Relaxed structures from a DFT study of a free-standing (100) film of 8 cation layers cut from tetragonal (P42/nmc) HfO2; indexed on a 3.6 × 3.6 × 5.2 Å cell, with 1 × (O replaced by 2 Cl) on each face per 37 Å² cell

They can include metastable forms, forms that only their symmetry keeps from distorting, and reference structures, such as a clean host or a free molecule. Many lattices were held, and may come from another functional. Learned potentials proposed many of the starting structures, and made any amorphous part.

A film (4 Cl, 16 Hf and 30 O atoms), relaxed in r2SCAN+rVV10:
50
Lattice="5.1571 0 0 0 7.1306 0 0 0 31.2" pbc="T T F"
Cl 1.956 7.097 7.021
Cl 4.035 4.798 8.362
O 1.035 1.904 9.241
Hf 2.198 0.19 9.353
O 3.503 1.795 9.399
Hf 2.276 3.508 9.57
O 1.439 5.376 9.663
Hf 4.869 1.798 10.858
O 3.637 6.899 10.953
O 3.592 3.734 11.115
O 1.015 0.206 11.18
Hf 0.044 5.387 11.22
O 0.993 3.425 11.282
O 4.139 1.742 12.791
O 1.509 5.399 12.762
Hf 2.642 0.013 12.879
Hf 2.536 3.558 12.973
O 4.082 5.371 13.003
O 1.651 1.749 13.224
O 1.054 3.662 14.619
O 3.626 0.073 14.687
Hf 0.023 1.754 14.666
O 3.668 3.491 14.711
Hf 5.12 5.381 14.758
O 1.066 7.055 14.798
O 1.495 1.858 16.401
Hf 2.597 3.533 16.441
Hf 2.537 0.028 16.533
O 4.091 1.708 16.512
O 4.048 5.423 16.489
O 1.505 5.252 16.58
O 0.909 0.033 17.975
O 3.634 3.542 18.196
Hf 0.023 5.355 18.227
Hf 5.074 1.769 18.32
O 3.578 0.04 18.409
O 1.05 3.514 18.437
O 1.565 5.488 19.917
O 1.544 1.577 20.018
Hf 2.514 3.526 19.979
O 4.123 5.177 20.085
O 4.078 2.016 20.248
Hf 2.845 7.115 20.341
O 1.121 3.537 21.538
Hf 0.282 5.405 21.63
Hf 0.359 1.593 21.846
O 4.213 7.118 21.796
O 1.523 7.01 21.958
Cl 3.68 4.128 22.846
Cl 0.584 1.813 24.179

A film (4 Cl, 16 Hf and 30 O atoms), relaxed in r2SCAN+rVV10:
50
Lattice="5.1571 0 0 0 7.1306 0 0 0 31.6" pbc="T T F"
Cl 2.415 0.116 7.031
Cl 3.169 4.027 6.991
O 1.222 2.206 9.155
Hf 2.561 3.745 9.191
Hf 2.338 0.463 9.333
O 3.688 1.938 9.339
O 1.605 5.559 9.624
O 4.207 4.193 10.298
Hf 5.054 2.195 10.763
O 3.795 6.992 10.895
O 1.17 0.519 11.131
Hf 0.246 5.598 11.189
O 1.286 3.632 11.474
O 3.687 2.202 12.274
Hf 2.789 0.256 12.687
O 3.998 5.156 12.884
O 1.431 5.769 12.955
Hf 2.506 3.666 13.136
O 1.589 1.716 13.571
O 4.194 0.296 14.137
Hf 5.079 5.48 14.626
O 3.934 3.301 14.82
O 1.333 3.924 14.866
Hf 0.211 1.754 15.043
O 1.099 6.933 15.518
O 3.677 5.539 16.078
Hf 2.789 3.588 16.552
O 3.911 1.417 16.729
O 1.354 2.042 16.776
Hf 2.5 6.992 16.971
O 1.615 5.046 17.459
O 4.168 3.627 18.023
Hf 5.084 1.676 18.459
O 4.009 6.703 18.641
O 1.418 0.186 18.712
Hf 0.21 5.086 18.909
O 1.107 3.14 19.324
O 3.862 1.71 20.119
Hf 2.824 6.875 20.407
O 3.749 4.823 20.464
O 1.217 5.481 20.701
Hf 2.475 3.147 20.833
O 1.63 1.149 21.302
O 4.185 6.915 21.972
O 1.111 3.405 22.258
Hf 4.917 4.881 22.263
Hf 5.14 1.597 22.407
O 3.802 3.137 22.44
Cl 0.587 1.321 24.609
Cl 4.995 5.229 24.564
